Relaxed structures from a DFT study of SiCl4 adsorbed on amorphous SiO2 with 4.1 Si-CH3 per nm²

They can include metastable forms and reference structures, such as a clean host or a free molecule. Learned potentials proposed many of the starting structures, and made any amorphous part.

A slab (C6Cl4H24O54Si30), relaxed in r2SCAN+rVV10 with the first 34 atoms held:
118
Lattice="12.0481 0 0 -0.1842 12.0409 0 0 0 32" pbc="T T F"
H 6.495 8.504 5
H 1.397 2.37 5.221
H 5.891 4.253 5.189
H 11.44 11.547 5.236
O 0.269 11.591 5.618
O 0.771 2.226 5.933
O 8.161 3.645 6.092
H 10.633 4.226 6.212
Si 6.606 3.958 6.436
Si 6.571 8.685 6.449
Si 0.771 0.764 6.654
O 7.192 10.182 6.744
H 2.94 4.14 6.884
Si 9.444 3.98 7.027
O 5.941 2.668 7.147
O 7.549 7.546 7.092
O 5.076 8.57 7.086
O 2.237 0.405 7.21
O 6.488 5.182 7.481
O 9.145 0.083 7.704
O 11.695 0.874 7.784
O 9.067 5.368 7.81
O 3.884 10.753 7.875
O 9.703 2.679 7.951
Si 7.654 6.183 7.968
Si 7.948 10.878 8
Si 3.326 0.06 8.346
Si 10.2 1.178 8.301
Si 4.285 9.267 8.312
O 8.806 9.659 8.647
O 2.967 8.441 8.835
O 6.863 11.426 9.101
O 5.329 9.28 9.562
O 2.308 11.819 9.685
Si 2.996 4.306 8.335
O 2.989 5.899 8.482
O 4.469 1.165 8.659
Si 5.356 2.518 8.666
O 4.364 3.743 8.986
O 1.776 3.629 9.166
O 7.331 6.456 9.527
Si 2.851 7.032 9.596
O 6.514 2.627 9.812
O 10.334 1.082 9.9
Si 9.225 9.484 10.202
O 1.423 6.819 10.341
O 10.709 10.039 10.428
O 11.708 3.267 10.584
O 4.148 7.032 10.585
Si 1.278 3.34 10.683
O 9.044 7.974 10.717
Si 7.106 11.455 10.711
O 9.021 3.139 10.821
Si 10.442 2.326 10.935
Si 4.983 8.4 10.918
Si 7.573 2.409 11.023
Si 7.705 7.088 10.964
Si 2.026 0.32 11.13
O 7.922 0.841 11.059
O 8.209 10.358 11.092
O 1.976 1.956 11.212
O 0.339 11.858 11.351
O 6.426 7.961 11.514
O 1.655 4.596 11.677
Si 11.465 10.602 11.737
O 5.887 11.221 11.746
Si 1.172 6.158 11.808
O 3.973 9.253 11.851
O 8.063 5.989 12.072
O 0.353 9.359 12.177
O 2.794 11.668 12.248
O 10.741 1.758 12.406
O 11.721 6.209 12.439
O 7.056 2.725 12.535
O 1.956 7.2 12.803
Si 3.383 10.311 12.934
O 10.416 11.176 12.85
H 10.407 4.323 13.135
H 8.942 3.434 13.289
Si 1.168 8.553 13.321
Si 5.994 11.196 13.408
Si 10.317 0.632 13.493
Si 8.575 5.832 13.622
C 9.498 4.239 13.733
H 7.082 9.072 13.734
H 8.309 10.326 13.695
O 8.753 0.945 13.822
O 6.203 0.68 13.927
Si 7.356 1.803 13.886
O 2.269 9.585 13.866
O 4.564 10.666 13.949
Si 11.325 6.656 13.998
O 9.73 6.952 14
C 7.31 10.09 14.05
Cl 2.551 2.708 14.364
H 6.295 5.429 14.439
O 0.055 8.054 14.377
H 6.766 7.114 14.646
H 9.783 3.969 14.748
C 7.118 6.084 14.73
H 0.325 0.605 14.82
H -0.062 4.401 14.854
C 11.315 0.786 15.024
H 7.301 10.119 15.143
C -0.078 5.424 15.223
H 11.221 1.782 15.46
C 7.181 2.741 15.455
H 6.222 3.26 15.469
H 0.948 5.708 15.472
H 7.961 3.464 15.669
H 10.992 0.057 15.77
H 7.356 5.898 15.779
H 11.396 5.445 16.152
H 7.161 2.006 16.263
Si 2.967 2.714 16.34
Cl 4.074 1.09 16.794
Cl 3.984 4.41 16.792
Cl 1.26 2.684 17.43

A slab (C6Cl4H24O54Si30), relaxed in r2SCAN+rVV10 with the first 34 atoms held:
118
Lattice="12.0481 0 0 -0.1842 12.0409 0 0 0 32" pbc="T T F"
H 6.495 8.504 5
H 1.397 2.37 5.221
H 5.891 4.253 5.189
H 11.44 11.547 5.236
O 0.269 11.591 5.618
O 0.771 2.226 5.933
O 8.161 3.645 6.092
H 10.633 4.226 6.212
Si 6.606 3.958 6.436
Si 6.571 8.685 6.449
Si 0.771 0.764 6.654
O 7.192 10.182 6.744
H 2.94 4.14 6.884
Si 9.444 3.98 7.027
O 5.941 2.668 7.147
O 7.549 7.546 7.092
O 5.076 8.57 7.086
O 2.237 0.405 7.21
O 6.488 5.182 7.481
O 9.145 0.083 7.704
O 11.695 0.874 7.784
O 9.067 5.368 7.81
O 3.884 10.753 7.875
O 9.703 2.679 7.951
Si 7.654 6.183 7.968
Si 7.948 10.878 8
Si 3.326 0.06 8.346
Si 10.2 1.178 8.301
Si 4.285 9.267 8.312
O 8.806 9.659 8.647
O 2.967 8.441 8.835
O 6.863 11.426 9.101
O 5.329 9.28 9.562
O 2.308 11.819 9.685
Si 2.997 4.307 8.336
O 2.988 5.9 8.482
O 4.468 1.165 8.659
Si 5.356 2.518 8.666
O 4.366 3.745 8.985
O 1.78 3.632 9.175
O 7.33 6.456 9.527
Si 2.849 7.032 9.597
O 6.514 2.624 9.814
O 10.335 1.084 9.9
Si 9.226 9.483 10.202
O 1.424 6.817 10.346
O 10.709 10.039 10.43
O 11.711 3.271 10.586
O 4.147 7.031 10.585
Si 1.281 3.341 10.691
O 9.043 7.973 10.716
Si 7.107 11.453 10.71
O 9.02 3.14 10.817
Si 10.442 2.331 10.933
Si 4.982 8.4 10.918
Si 7.574 2.406 11.023
Si 7.704 7.088 10.964
Si 2.029 0.322 11.131
O 7.924 0.838 11.062
O 8.21 10.357 11.092
O 1.979 1.957 11.218
O 0.34 11.86 11.35
O 6.425 7.962 11.514
O 1.656 4.596 11.689
Si 11.467 10.605 11.738
O 5.888 11.213 11.743
Si 1.171 6.159 11.814
O 3.969 9.252 11.849
O 8.058 5.987 12.07
O 0.356 9.362 12.176
O 2.795 11.668 12.251
O 10.736 1.764 12.404
O 11.72 6.21 12.445
O 7.061 2.72 12.536
O 1.954 7.201 12.809
Si 3.383 10.31 12.934
O 10.42 11.181 12.853
H 10.404 4.325 13.154
H 8.932 3.444 13.287
Si 1.167 8.556 13.323
Si 5.999 11.185 13.404
Si 10.325 0.638 13.495
Si 8.567 5.837 13.622
C 9.49 4.243 13.742
H 7.096 9.063 13.723
H 8.316 10.324 13.703
O 8.763 0.948 13.84
O 6.212 0.668 13.922
Si 7.36 1.797 13.887
O 2.269 9.586 13.869
O 4.569 10.657 13.947
Si 11.312 6.666 14.001
O 9.718 6.965 13.991
C 7.315 10.081 14.048
H 6.284 5.435 14.428
O 0.048 8.062 14.376
Cl 2.921 3.277 14.597
H 6.756 7.118 14.646
C 7.107 6.087 14.726
H 0.366 0.696 14.763
H 9.762 3.965 14.758
H -0.054 4.422 14.87
C 11.354 0.812 15.004
H 7.298 10.103 15.14
C 11.933 5.442 15.245
C 7.146 2.744 15.446
H 6.196 3.279 15.41
H 11.219 1.795 15.458
H 0.888 5.749 15.547
H 11.1 0.056 15.749
H 7.926 3.458 15.688
H 7.34 5.896 15.775
H 11.312 5.439 16.144
H 7.076 2.019 16.26
Cl 3.767 0.734 16.501
Si 3.074 2.627 16.507
Cl 1.262 2.692 17.413
Cl 4.326 3.841 17.54

A slab (C6Cl4H24O54Si30), relaxed in r2SCAN+rVV10 with the first 34 atoms held:
118
Lattice="12.0481 0 0 -0.1842 12.0409 0 0 0 32" pbc="T T F"
H 6.495 8.504 5
H 1.397 2.37 5.221
H 5.891 4.253 5.189
H 11.44 11.547 5.236
O 0.269 11.591 5.618
O 0.771 2.226 5.933
O 8.161 3.645 6.092
H 10.633 4.226 6.212
Si 6.606 3.958 6.436
Si 6.571 8.685 6.449
Si 0.771 0.764 6.654
O 7.192 10.182 6.744
H 2.94 4.14 6.884
Si 9.444 3.98 7.027
O 5.941 2.668 7.147
O 7.549 7.546 7.092
O 5.076 8.57 7.086
O 2.237 0.405 7.21
O 6.488 5.182 7.481
O 9.145 0.083 7.704
O 11.695 0.874 7.784
O 9.067 5.368 7.81
O 3.884 10.753 7.875
O 9.703 2.679 7.951
Si 7.654 6.183 7.968
Si 7.948 10.878 8
Si 3.326 0.06 8.346
Si 10.2 1.178 8.301
Si 4.285 9.267 8.312
O 8.806 9.659 8.647
O 2.967 8.441 8.835
O 6.863 11.426 9.101
O 5.329 9.28 9.562
O 2.308 11.819 9.685
Si 2.997 4.306 8.335
O 2.991 5.9 8.479
O 4.468 1.165 8.659
Si 5.356 2.518 8.665
O 4.366 3.744 8.985
O 1.78 3.631 9.174
O 7.332 6.455 9.528
Si 2.851 7.03 9.594
O 6.514 2.625 9.811
O 10.337 1.086 9.9
Si 9.225 9.485 10.203
O 1.425 6.812 10.34
O 10.707 10.041 10.435
O 11.712 3.272 10.587
O 4.148 7.03 10.583
Si 1.283 3.339 10.691
O 9.044 7.975 10.716
Si 7.107 11.457 10.711
O 9.019 3.144 10.816
Si 10.441 2.334 10.93
Si 4.983 8.398 10.917
Si 7.573 2.409 11.02
Si 7.706 7.088 10.964
Si 2.028 0.319 11.132
O 7.929 0.843 11.054
O 8.206 10.357 11.092
O 1.978 1.954 11.218
O 0.34 11.856 11.355
O 6.426 7.96 11.513
O 1.662 4.592 11.688
Si 11.463 10.604 11.745
O 5.89 11.232 11.75
Si 1.177 6.155 11.809
O 3.974 9.253 11.849
O 8.068 5.992 12.072
O 0.346 9.359 12.19
O 2.795 11.665 12.251
O 10.732 1.764 12.4
O 11.726 6.205 12.441
O 7.05 2.72 12.531
O 1.96 7.2 12.8
Si 3.386 10.309 12.934
O 10.414 11.183 12.856
H 10.404 4.323 13.132
H 8.935 3.439 13.278
Si 1.169 8.549 13.325
Si 5.997 11.198 13.412
Si 10.312 0.642 13.491
Si 8.579 5.835 13.623
C 9.496 4.237 13.729
H 7.09 9.075 13.723
H 8.314 10.334 13.705
O 8.748 0.949 13.826
O 6.201 0.679 13.943
Si 7.351 1.807 13.887
O 2.273 9.58 13.867
O 4.569 10.66 13.947
Si 11.333 6.645 14.004
O 9.739 6.948 14.006
C 7.314 10.092 14.051
H 6.302 5.43 14.446
O 0.066 8.041 14.387
H 6.763 7.121 14.624
H 0.345 0.715 14.742
H 9.778 3.958 14.742
C 7.121 6.094 14.727
Cl 3.018 2.602 14.771
H -0.038 4.385 14.836
C 11.337 0.828 14.999
H 7.298 10.109 15.143
C -0.075 5.402 15.222
C 7.174 2.757 15.449
H 11.2 1.812 15.45
H 6.185 3.217 15.484
H 0.942 5.693 15.496
H 7.917 3.525 15.632
H 11.098 0.072 15.749
H 7.358 5.929 15.779
H 11.382 5.398 16.14
H 7.219 2.032 16.266
Cl 2.455 11.823 16.449
Si 2.841 1.781 16.613
Cl 1.227 2.578 17.547
Cl 4.477 2.202 17.729

A slab (C6Cl4H24O54Si30), relaxed in r2SCAN+rVV10 with the first 34 atoms held:
118
Lattice="12.0481 0 0 -0.1842 12.0409 0 0 0 32" pbc="T T F"
H 6.495 8.504 5
H 1.397 2.37 5.221
H 5.891 4.253 5.189
H 11.44 11.547 5.236
O 0.269 11.591 5.618
O 0.771 2.226 5.933
O 8.161 3.645 6.092
H 10.633 4.226 6.212
Si 6.606 3.958 6.436
Si 6.571 8.685 6.449
Si 0.771 0.764 6.654
O 7.192 10.182 6.744
H 2.94 4.14 6.884
Si 9.444 3.98 7.027
O 5.941 2.668 7.147
O 7.549 7.546 7.092
O 5.076 8.57 7.086
O 2.237 0.405 7.21
O 6.488 5.182 7.481
O 9.145 0.083 7.704
O 11.695 0.874 7.784
O 9.067 5.368 7.81
O 3.884 10.753 7.875
O 9.703 2.679 7.951
Si 7.654 6.183 7.968
Si 7.948 10.878 8
Si 3.326 0.06 8.346
Si 10.2 1.178 8.301
Si 4.285 9.267 8.312
O 8.806 9.659 8.647
O 2.967 8.441 8.835
O 6.863 11.426 9.101
O 5.329 9.28 9.562
O 2.308 11.819 9.685
Si 2.996 4.306 8.336
O 2.99 5.901 8.48
O 4.469 1.165 8.659
Si 5.356 2.518 8.666
O 4.366 3.745 8.985
O 1.779 3.633 9.176
O 7.33 6.457 9.527
Si 2.851 7.031 9.596
O 6.514 2.625 9.812
O 10.337 1.086 9.9
Si 9.226 9.484 10.202
O 1.426 6.815 10.344
O 10.71 10.04 10.43
O 11.712 3.272 10.59
O 4.149 7.03 10.584
Si 1.282 3.341 10.693
O 9.044 7.974 10.716
Si 7.108 11.455 10.711
O 9.02 3.143 10.816
Si 10.441 2.332 10.932
Si 4.983 8.399 10.917
Si 7.574 2.408 11.021
Si 7.705 7.088 10.963
Si 2.029 0.321 11.132
O 7.927 0.841 11.057
O 8.209 10.358 11.092
O 1.979 1.956 11.218
O 0.341 11.859 11.354
O 6.425 7.962 11.514
O 1.659 4.595 11.691
Si 11.466 10.605 11.738
O 5.89 11.224 11.747
Si 1.174 6.158 11.813
O 3.97 9.252 11.848
O 8.062 5.988 12.068
O 0.354 9.362 12.179
O 2.797 11.668 12.25
O 10.732 1.763 12.403
O 11.723 6.211 12.442
O 7.057 2.72 12.533
O 1.957 7.202 12.807
Si 3.385 10.31 12.933
O 10.415 11.179 12.851
H 10.405 4.325 13.139
H 8.94 3.438 13.289
Si 1.168 8.555 13.323
Si 5.999 11.193 13.409
Si 10.316 0.636 13.491
Si 8.572 5.835 13.62
C 9.495 4.242 13.735
H 7.091 9.072 13.731
H 8.316 10.329 13.698
O 8.754 0.944 13.831
O 6.203 0.676 13.934
Si 7.355 1.802 13.887
O 2.271 9.586 13.869
O 4.571 10.655 13.946
Si 11.32 6.66 14
O 9.726 6.959 13.994
C 7.316 10.09 14.05
H 6.293 5.43 14.434
O 0.053 8.057 14.379
H 6.755 7.119 14.624
Cl 2.896 3.013 14.74
C 7.112 6.091 14.721
H 0.353 0.685 14.751
H 9.777 3.97 14.75
H -0.053 4.41 14.855
C 11.344 0.808 15
H 7.305 10.117 15.143
C 11.951 5.429 15.233
C 7.167 2.75 15.447
H 11.214 1.793 15.452
H 6.195 3.246 15.452
H 0.915 5.725 15.517
H 11.089 0.054 15.747
H 7.93 3.492 15.655
H 7.346 5.92 15.773
H 11.347 5.43 16.143
H 7.16 2.023 16.263
Cl 2.973 0.19 16.434
Si 2.834 2.196 16.59
Cl 1.102 2.708 17.512
Cl 4.358 2.91 17.717

A slab (C6Cl4H24O54Si30), relaxed in r2SCAN+rVV10 with the first 34 atoms held:
118
Lattice="12.0481 0 0 -0.1842 12.0409 0 0 0 32" pbc="T T F"
H 6.495 8.504 5
H 1.397 2.37 5.221
H 5.891 4.253 5.189
H 11.44 11.547 5.236
O 0.269 11.591 5.618
O 0.771 2.226 5.933
O 8.161 3.645 6.092
H 10.633 4.226 6.212
Si 6.606 3.958 6.436
Si 6.571 8.685 6.449
Si 0.771 0.764 6.654
O 7.192 10.182 6.744
H 2.94 4.14 6.884
Si 9.444 3.98 7.027
O 5.941 2.668 7.147
O 7.549 7.546 7.092
O 5.076 8.57 7.086
O 2.237 0.405 7.21
O 6.488 5.182 7.481
O 9.145 0.083 7.704
O 11.695 0.874 7.784
O 9.067 5.368 7.81
O 3.884 10.753 7.875
O 9.703 2.679 7.951
Si 7.654 6.183 7.968
Si 7.948 10.878 8
Si 3.326 0.06 8.346
Si 10.2 1.178 8.301
Si 4.285 9.267 8.312
O 8.806 9.659 8.647
O 2.967 8.441 8.835
O 6.863 11.426 9.101
O 5.329 9.28 9.562
O 2.308 11.819 9.685
Si 2.941 4.285 8.35
O 2.983 5.88 8.507
Si 5.339 2.52 8.645
O 4.479 1.149 8.661
O 4.301 3.697 9.001
O 1.692 3.624 9.178
O 7.342 6.463 9.527
Si 2.862 7.032 9.605
O 6.565 2.666 9.69
O 10.264 1.062 9.905
Si 9.239 9.508 10.208
O 1.445 6.803 10.361
O 10.767 9.939 10.441
O 4.154 7.054 10.596
Si 1.244 3.297 10.711
Si 7.125 11.519 10.709
O 11.681 3.123 10.773
O 9.012 8.016 10.75
O 8.995 3.143 10.918
Si 5.002 8.416 10.932
Si 10.351 2.224 11.035
Si 7.493 2.509 11.008
Si 7.706 7.082 10.974
Si 2.022 0.3 11.12
O 7.794 0.939 11.146
O 8.314 10.501 11.077
O 1.998 1.93 11.207
O 0.324 11.841 11.282
O 6.437 7.965 11.523
O 1.667 4.551 11.681
Si 11.618 10.474 11.695
O 5.903 11.209 11.721
Si 1.202 6.116 11.814
O 4.04 9.268 11.914
O 0.63 9.301 12.025
O 8.065 5.963 12.057
O 6.698 3.041 12.313
O 2.762 11.646 12.252
O 11.741 6.172 12.404
O 10.452 1.528 12.482
H 3.73 2.269 12.704
O 2.021 7.108 12.835
Si 3.431 10.341 12.968
O 10.728 10.961 12.973
H 10.205 4.089 13.318
Si 1.278 8.506 13.29
Si 6.049 11.331 13.376
Si 10.918 0.446 13.596
H 1.218 1.256 13.638
Si 5.994 2.389 13.636
C 4.185 2.66 13.612
H 8.662 3.313 13.611
Si 8.518 5.809 13.633
H 3.958 3.728 13.661
H 7.026 9.186 13.703
H 8.318 10.378 13.683
O 6.445 0.844 13.753
C 9.283 4.149 13.9
Si 11.332 6.649 13.948
O 2.359 9.539 13.9
O 4.586 10.883 13.939
O 9.736 6.886 13.956
C 7.309 10.186 14.037
O 0.055 8.077 14.254
C 0.482 0.911 14.364
H 6.181 5.716 14.418
H 3.711 2.17 14.467
H 6.871 7.327 14.618
C 7.082 6.26 14.703
H 0.907 0.068 14.912
H 11.831 4.409 14.918
O 6.612 3.116 14.976
H 9.536 4.019 14.953
Cl 9.531 0.518 15.102
H 0.315 1.72 15.078
H 7.311 10.203 15.128
C -0.066 5.45 15.196
H 1.007 5.619 15.318
H 7.289 6.051 15.755
H 11.514 5.613 16.17
Si 6.461 3.003 16.565
Cl 6.083 1.091 17.128
Cl 4.925 4.176 17.189
Cl 8.168 3.629 17.462

A slab (C6Cl4H24O54Si30), relaxed in r2SCAN+rVV10 with the first 34 atoms held:
118
Lattice="12.0481 0 0 -0.1842 12.0409 0 0 0 32" pbc="T T F"
H 6.495 8.504 5
H 1.397 2.37 5.221
H 5.891 4.253 5.189
H 11.44 11.547 5.236
O 0.269 11.591 5.618
O 0.771 2.226 5.933
O 8.161 3.645 6.092
H 10.633 4.226 6.212
Si 6.606 3.958 6.436
Si 6.571 8.685 6.449
Si 0.771 0.764 6.654
O 7.192 10.182 6.744
H 2.94 4.14 6.884
Si 9.444 3.98 7.027
O 5.941 2.668 7.147
O 7.549 7.546 7.092
O 5.076 8.57 7.086
O 2.237 0.405 7.21
O 6.488 5.182 7.481
O 9.145 0.083 7.704
O 11.695 0.874 7.784
O 9.067 5.368 7.81
O 3.884 10.753 7.875
O 9.703 2.679 7.951
Si 7.654 6.183 7.968
Si 7.948 10.878 8
Si 3.326 0.06 8.346
Si 10.2 1.178 8.301
Si 4.285 9.267 8.312
O 8.806 9.659 8.647
O 2.967 8.441 8.835
O 6.863 11.426 9.101
O 5.329 9.28 9.562
O 2.308 11.819 9.685
Si 2.918 4.27 8.331
O 4.438 1.188 8.647
Si 5.308 2.548 8.643
O 2.68 5.829 8.657
O 1.757 3.353 8.999
O 4.333 3.795 8.956
O 7.379 6.421 9.548
Si 2.907 7.049 9.668
O 6.459 2.628 9.776
O 10.285 1.102 9.915
Si 9.211 9.509 10.221
O 11.664 3.26 10.436
O 4.351 6.953 10.41
Si 1.233 3.195 10.526
O 10.652 10.095 10.616
O 8.921 3.201 10.719
O 9.1 7.978 10.672
Si 7.069 11.47 10.713
O 1.722 7.032 10.78
Si 10.352 2.423 10.87
Si 5.075 8.341 10.875
Si 7.505 2.432 10.984
Si 7.782 7.085 10.967
Si 1.978 0.24 11.136
O 7.87 0.864 11.084
O 8.145 10.344 11.092
O 1.901 1.868 11.192
O 1.721 4.462 11.401
O 0.291 11.826 11.449
O 6.512 7.974 11.502
O 5.818 11.229 11.706
O 4.005 9.093 11.813
Si 1.463 5.954 11.961
Si 11.204 10.817 11.955
O 8.168 6.083 12.154
O 2.76 11.53 12.199
O 10.584 2.076 12.417
O 6.92 2.805 12.446
O 0.009 6.139 12.609
Si 3.36 10.16 12.845
O 11.814 9.675 12.913
O 10.111 11.603 12.854
Cl 5.257 5.136 13.014
O 2.527 6.189 13.172
Si 5.893 11.241 13.37
H 8.551 3.756 13.484
Si 10.098 1.027 13.555
H 10.205 4.238 13.554
Si 8.678 6.121 13.723
H 7.229 9.261 13.673
O 2.237 9.355 13.656
O 6.005 0.743 13.835
H 8.269 10.669 13.793
O 8.541 1.272 13.927
Si 7.063 1.961 13.858
O 10.013 7.062 13.913
O 4.51 10.573 13.884
C 9.234 4.396 14.022
Si 3.554 5.344 14.057
Si 11.55 6.581 14.11
Si 0.719 9.313 14.149
C 7.291 10.279 14.056
H 6.608 7.348 14.356
Cl 2.833 3.49 14.49
O 0.359 7.846 14.659
H 0.11 1.248 14.893
C 7.394 6.803 14.876
H 11.901 4.268 14.989
C 11.085 1.31 15.073
H 9.291 4.095 15.065
H 7.198 10.241 15.144
H 10.856 2.312 15.442
C 6.641 2.934 15.359
H 5.554 2.976 15.449
H 7.03 3.945 15.387
C 11.872 5.28 15.384
H 6.901 6.018 15.45
H 7.873 7.484 15.582
Cl 0.515 10.578 15.726
H 0.792 5.492 15.842
Cl 3.873 6.341 15.79
H 10.83 0.599 15.859
H 7.018 2.394 16.231
H 11.126 5.317 16.18
